Relaxed surfaces of ScAu2In (Fm-3m)

Miller indices refer to the conventional cell with roughly a = 6.7 Å. A slab's termination, or an adsorbate's site, needn't be the most stable one. Unless it was free, the lattice is the bulk crystal's, which may come from another functional.

A (110) slab (6 Au, 3 In and 3 Sc atoms), relaxed in RPBE:
12
Lattice="4.8558 0 0 0 6.8671 0 0 0 19.7558" pbc="T T F"
In 0 3.434 7.173
Au 2.428 1.671 7.436
Au 2.428 5.196 7.436
Sc 0 0 7.691
In 2.428 0 9.878
Au 0 1.873 9.878
Sc 2.428 3.434 9.878
Au 0 4.995 9.878
Sc 0 0 12.065
Au 2.428 1.671 12.32
Au 2.428 5.196 12.32
In 0 3.434 12.582

A (110) slab with H added as an adsorbate (12 Au, 1 H, 6 In and 6 Sc atoms), relaxed in RPBE with the first 16 atoms held:
25
Lattice="4.8558 6.8671 0 -4.8558 6.8671 0 0 0 19.7558" pbc="T T F"
In 0 3.434 5.923
In 0 10.301 5.923
Au -2.428 5.196 6.186
Au 2.428 5.196 6.186
Au -2.428 8.538 6.186
Au 2.428 8.538 6.186
Sc 0 0 6.441
Sc 0 6.867 6.441
Au 0 1.873 8.628
Sc -2.428 3.434 8.628
Sc 2.428 3.434 8.628
Au 0 4.995 8.628
In -2.428 6.867 8.628
In 2.428 6.867 8.628
Au 0 8.74 8.628
Au 0 11.862 8.628
Sc -4.765 6.867 10.855
Sc -0.091 6.867 10.855
Au -2.428 5.021 11.149
Au 2.428 5.266 11.065
Au 2.428 8.469 11.068
Au -2.428 8.714 11.14
In -0.001 3.432 11.306
In 0.001 10.299 11.306
H -2.428 6.859 11.762

A (110) slab with H added as an adsorbate (12 Au, 1 H, 6 In and 6 Sc atoms), relaxed in RPBE with the first 16 atoms held:
25
Lattice="4.8558 6.8671 0 -4.8558 6.8671 0 0 0 19.7558" pbc="T T F"
In 0 3.434 5.923
In 0 10.301 5.923
Au -2.428 5.196 6.186
Au 2.428 5.196 6.186
Au -2.428 8.538 6.186
Au 2.428 8.538 6.186
Sc 0 0 6.441
Sc 0 6.867 6.441
Au 0 1.873 8.628
Sc -2.428 3.434 8.628
Sc 2.428 3.434 8.628
Au 0 4.995 8.628
In -2.428 6.867 8.628
In 2.428 6.867 8.628
Au 0 8.74 8.628
Au 0 11.862 8.628
Sc 0.013 13.71 10.828
Sc 0.059 6.904 10.859
Au 2.509 8.57 11.047
Au -2.308 5.165 11.071
Au 2.471 5.162 11.077
In 0.122 3.352 11.32
In 0.086 10.333 11.294
Au -2.501 8.301 11.354
H -0.791 8.407 12.069

A (110) slab with CO added as an adsorbate (12 Au, 1 C, 6 In, 1 O and 6 Sc atoms), relaxed in RPBE with the first 16 atoms held:
26
Lattice="4.8558 6.8671 0 -4.8558 6.8671 0 0 0 19.7558" pbc="T T F"
In 0 3.434 5.923
In 0 10.301 5.923
Au -2.428 5.196 6.186
Au 2.428 5.196 6.186
Au -2.428 8.538 6.186
Au 2.428 8.538 6.186
Sc 0 0 6.441
Sc 0 6.867 6.441
Au 0 1.873 8.628
Sc -2.428 3.434 8.628
Sc 2.428 3.434 8.628
Au 0 4.995 8.628
In -2.428 6.867 8.628
In 2.428 6.867 8.628
Au 0 8.74 8.628
Au 0 11.862 8.628
Sc 0 6.867 10.828
Sc 0 0 10.887
Au -2.401 5.172 11.07
Au 2.401 5.172 11.07
Au -2.401 8.562 11.07
Au 2.401 8.562 11.069
In 0 3.411 11.321
In 0 10.323 11.32
C -4.851 6.867 13.192
O -4.849 6.867 14.343

A (110) slab with CO added as an adsorbate (12 Au, 1 C, 6 In, 1 O and 6 Sc atoms), relaxed in RPBE with the first 16 atoms held:
26
Lattice="4.8558 6.8671 0 -4.8558 6.8671 0 0 0 19.7558" pbc="T T F"
In 0 3.434 5.923
In 0 10.301 5.923
Au -2.428 5.196 6.186
Au 2.428 5.196 6.186
Au -2.428 8.538 6.186
Au 2.428 8.538 6.186
Sc 0 0 6.441
Sc 0 6.867 6.441
Au 0 1.873 8.628
Sc -2.428 3.434 8.628
Sc 2.428 3.434 8.628
Au 0 4.995 8.628
In -2.428 6.867 8.628
In 2.428 6.867 8.628
Au 0 8.74 8.628
Au 0 11.862 8.628
Sc -4.606 6.867 11.031
Au -2.619 4.766 11.101
Au 2.306 5.327 11.052
Sc -0.324 6.867 11.099
Au 2.306 8.407 11.052
Au -2.619 8.969 11.101
In -0.168 3.435 11.274
In -0.168 10.299 11.274
C -2.64 6.867 12.152
O -1.579 6.867 12.85
